Relaxed surfaces of RbTeO3 (Fm-3m)

Miller indices refer to the conventional cell with roughly a = 8.3 Å. A slab's termination, or an adsorbate's site, needn't be the most stable one. Unless it was free, the lattice is the bulk crystal's, which may come from another functional.

A (311) slab (60 O, 20 Rb and 20 Te atoms), relaxed in r2SCAN with the first 38 atoms held:
100
Lattice="10.1074 0 0 3.3691 11.1742 0 0 0 28.3414" pbc="T T F"
Rb 3.369 2.032 12.304
O 8.347 1.986 12.276
O 9.227 4.906 12.276
Rb 5.054 7.619 12.304
O 10.031 7.573 12.276
O 10.912 10.493 12.276
O 4.173 4.837 12.389
O 5.858 10.424 12.389
Te 10.107 3.047 12.927
Te 11.792 8.635 12.927
O 5.934 1.258 13.464
Rb 6.738 4.063 13.549
O 7.619 6.845 13.464
Rb 8.423 9.65 13.549
O 0.88 1.189 13.577
O 1.761 4.109 13.577
O 2.565 6.776 13.577
O 3.445 9.696 13.577
Te 3.369 5.079 14.171
Te 5.054 10.666 14.171
O 3.293 0.462 14.765
Rb 8.423 0.508 14.793
O 4.173 3.382 14.765
O 4.977 6.049 14.765
Rb 10.107 6.095 14.793
O 5.858 8.969 14.765
O 9.227 3.313 14.877
O 10.912 8.9 14.877
Te 5.054 1.524 15.415
Te 6.738 7.111 15.415
Rb 1.685 2.54 16.037
O 2.565 5.322 15.952
Rb 3.369 8.127 16.037
O 4.25 10.909 15.952
O 6.815 2.586 16.065
O 7.619 5.253 16.065
O 8.499 8.173 16.065
O 9.303 10.84 16.065
Te 11.256 5.882 7.363
O 9.615 6.643 7.497
O 4.152 8.214 7.483
Rb 6.92 7.181 7.993
Rb 5.107 1.503 8.36
O 10.269 1.557 8.478
O 10.979 4.415 8.507
O 12.069 7.049 8.649
O 5.976 4.294 8.728
O 7.558 9.992 8.772
Te 1.618 2.39 9.145
Te 3.713 7.957 9.207
Rb 10.123 9.167 9.436
Rb 8.437 3.417 9.46
O 4.438 6.38 9.846
O 5.1 9.142 9.914
O 2.568 0.661 10.004
O 7.36 0.778 9.952
O 3.584 3.701 9.968
Te 5.202 4.468 10.372
Te 6.778 10.176 10.416
O 2.609 8.519 10.603
Rb 10.015 0.028 10.893
O 0.885 2.818 10.885
Rb 1.755 5.55 11.029
O 6.605 5.455 11.141
O 7.499 8.56 11.098
O 5.022 0.053 11.162
O 5.889 2.754 11.151
Te 6.715 1.008 11.652
Te 8.426 6.596 11.754
Te 8.42 3.562 16.587
Te 10.131 9.151 16.689
O 9.346 1.598 17.243
O 10.24 4.703 17.2
O 10.956 7.405 17.19
O 11.823 10.106 17.18
Rb 4.983 4.609 17.312
Rb 6.831 10.13 17.449
O 5.854 7.341 17.456
O 4.129 1.639 17.739
Te 13.437 11.157 17.926
Te 11.644 5.69 17.969
O 4.17 9.498 18.337
O 1.639 1.017 18.427
O 3.155 6.457 18.373
O 9.486 9.38 18.39
O 2.3 3.779 18.495
Rb 6.723 0.991 18.906
Rb 8.409 6.741 18.881
Te 3.026 2.201 19.134
Te 5.12 7.768 19.197
O 9.288 0.166 19.569
O 10.87 5.864 19.613
O 4.777 3.109 19.692
O 5.867 5.743 19.835
O 6.577 8.602 19.864
Rb 11.738 8.655 19.981
Rb 9.925 2.977 20.348
O 7.231 3.516 20.844
O 2.586 1.944 20.858
Te 5.59 4.276 20.978

A (311) slab (30 O, 10 Rb and 10 Te atoms), relaxed in r2SCAN with the first 20 atoms held:
50
Lattice="5.8355 0 0 -2.9178 9.6771 0 0 0 27.7474" pbc="T T F"
Te 2.918 7.918 11.682
O 0 4.438 12.22
Rb 2.918 4.399 12.304
O -1.393 9.297 12.333
O 1.393 9.297 12.333
Te 2.918 0.88 12.927
O 1.525 2.14 13.52
O 4.311 2.14 13.52
Rb 0 7.038 13.549
O 2.918 6.998 13.633
Te 0 3.519 14.171
O 2.918 0.04 14.708
Rb 0 0 14.793
O 1.525 4.898 14.821
O 4.311 4.898 14.821
Te 2.918 6.158 15.415
Rb 2.918 2.639 16.037
O -1.525 7.418 16.009
O 1.525 7.418 16.009
O 0 2.599 16.121
Te 0 0.981 7.343
O 2.918 8.856 7.594
Rb 2.918 6.273 8.264
O 1.426 1.394 8.496
O 4.409 1.394 8.496
O 0 6.125 8.776
Te 2.918 2.88 9.192
Rb 0 8.817 9.438
O 1.427 4.064 9.893
O 4.409 4.064 9.893
Te 0 5.324 10.427
O 2.918 1.857 10.754
Rb 0 1.76 11.012
O -1.454 6.627 11.047
O 1.454 6.627 11.047
Te 0 8.832 16.753
O 1.423 0.427 17.189
O 4.412 0.427 17.189
O 2.918 5.223 17.247
Rb 0 5.363 17.521
Te 0 1.694 17.915
O 1.585 2.846 18.425
O 4.251 2.846 18.425
O 0 8.091 18.425
Te 2.918 4.301 18.97
Rb 2.918 7.748 19.007
O 0 0.873 19.547
O 1.555 5.152 19.799
O 4.28 5.152 19.799
Rb 2.918 0.73 20.061

A (210) slab (36 O, 12 Rb and 12 Te atoms), relaxed in r2SCAN with the first 24 atoms held:
60
Lattice="8.2527 0 0 -4.1263 9.2268 0 0 0 26.9721" pbc="T T F"
O 0 3.607 11.599
Rb -2.063 8.304 11.641
Rb 2.063 8.304 11.641
O 4.126 3.774 11.682
O 0 0.964 12.48
O 4.126 0.881 12.647
O -2.157 5.536 12.563
Te 0 5.536 12.563
O 2.157 5.536 12.563
Te 4.126 5.536 12.563
O 4.126 7.298 13.444
Rb 2.063 2.768 13.486
Rb 6.189 2.768 13.486
O 0 7.465 13.528
O 4.126 4.655 14.325
Te 0 0 14.409
O 2.157 0 14.409
Te 4.126 0 14.409
O 6.096 0 14.409
O 0 4.572 14.492
O 4.126 1.762 15.29
Rb -2.063 6.459 15.331
Rb 2.063 6.459 15.331
O 0 1.929 15.373
O 0.212 6.141 7.542
Rb 2.066 1.106 7.829
Rb -1.877 4.361 8.219
O -1.918 7.414 8.755
O 4.177 2.972 8.938
Te -0.022 7.35 8.873
O 0.199 9.164 8.938
O -0.053 2.557 8.968
O 2.12 7.275 9.011
Te 4.002 7.414 9.062
Rb 1.926 4.512 9.496
O 4.132 9.115 9.793
Te 4.316 2.124 10.561
O 0.015 6.517 10.571
O 1.881 1.768 10.665
Te 0.007 1.92 10.696
O 4.157 6.374 10.684
O 6.281 1.837 10.771
O 1.971 3.699 16.201
Te -0.007 3.616 16.277
O 6.372 3.768 16.308
O -0.03 8.389 16.289
Te 3.937 3.412 16.411
O 4.111 8.246 16.401
O -0.006 5.648 17.179
Rb 6.327 1.024 17.476
Te 0.124 7.349 17.911
O 4.075 2.564 18.034
O 0.053 2.979 18.004
O 3.927 5.598 18.034
O 2.006 7.488 17.961
Te 4.149 7.413 18.099
O -2.208 7.349 18.218
Rb 1.877 1.175 18.753
Rb 6.187 4.43 19.143
O 3.915 8.622 19.43

A (100) slab (18 O, 6 Rb and 6 Te atoms), relaxed in r2SCAN with the first 10 atoms held:
30
Lattice="5.8355 0 0 0 5.8355 0 0 0 26.3092" pbc="T T F"
O 2.918 2.918 12.076
Rb 2.918 0 12.17
Rb 0 2.918 12.17
O 0 0 12.263
Te 0 0 14.233
O 1.393 1.393 14.233
O 4.443 1.393 14.233
Te 2.918 2.918 14.233
O 1.393 4.443 14.233
O 4.443 4.443 14.233
Rb 2.918 0 7.852
Rb 0 2.918 7.852
O 0 0 8.142
O 2.918 2.918 8.141
Te 0 0 9.992
Te 2.918 2.918 10.001
O 1.501 1.501 10.071
O 4.335 1.501 10.071
O 1.501 4.335 10.071
O 4.335 4.335 10.071
O 0 0 16.319
Rb 2.918 0 16.394
Rb 0 2.918 16.394
O 2.918 2.918 16.725
Te 0 0 18.292
O 1.373 1.373 18.511
O 4.463 1.373 18.511
O 1.373 4.463 18.511
O 4.463 4.463 18.511
Te 2.918 2.918 18.569

A (111) slab (36 O, 12 Rb and 12 Te atoms), relaxed in r2SCAN with the first 22 atoms held:
60
Lattice="5.8355 0 0 0 10.1074 0 0 0 30.194" pbc="T T F"
Te 0 3.369 12.715
Te 2.918 8.423 12.715
Rb 2.918 1.685 13.906
O 0 1.761 13.852
O 1.393 4.173 13.852
O 4.443 4.173 13.852
Rb 0 6.738 13.906
O 2.918 6.815 13.852
O 1.525 9.227 13.852
O 4.311 9.227 13.852
Te 0 0 15.097
Te 2.918 5.054 15.097
O 1.525 0.88 16.342
O 4.311 0.88 16.342
O 2.918 3.293 16.342
Rb 0 3.369 16.288
O 1.393 5.934 16.342
O 4.443 5.934 16.342
O 0 8.347 16.342
Rb 2.918 8.423 16.288
Te 2.918 1.685 17.479
Te 0 6.738 17.479
Te 0 10.054 8.087
Rb 0 3.745 8.639
O 1.423 0.919 8.765
O 4.413 0.919 8.765
Rb 2.918 8.247 9.029
O 2.918 3.377 9.166
O 0 8.59 9.249
O 1.352 6.097 9.383
O 4.484 6.097 9.383
Te 2.918 1.94 10.236
Te 0 6.68 10.45
Rb 2.918 5.105 11.415
Rb 0 0.051 11.54
O 1.37 2.615 11.546
O 4.466 2.615 11.546
O 2.918 9.82 11.525
O 0 5.046 11.631
O 1.38 7.574 11.628
O 4.456 7.574 11.628
O 1.38 2.534 18.566
O 4.456 2.534 18.566
O 0 5.062 18.563
O 1.37 7.493 18.648
O 4.466 7.493 18.648
O 2.918 0.287 18.669
Rb 0 10.056 18.654
Rb 2.918 5.003 18.779
Te 0 3.427 19.744
Te 2.918 8.168 19.958
O 1.352 4.01 20.811
O 4.484 4.01 20.811
O 0 1.518 20.945
O 2.918 6.731 21.028
Rb 2.918 1.861 21.165
O 1.423 9.189 21.429
O 4.413 9.189 21.429
Rb 0 6.362 21.555
Te 0 0.054 22.108
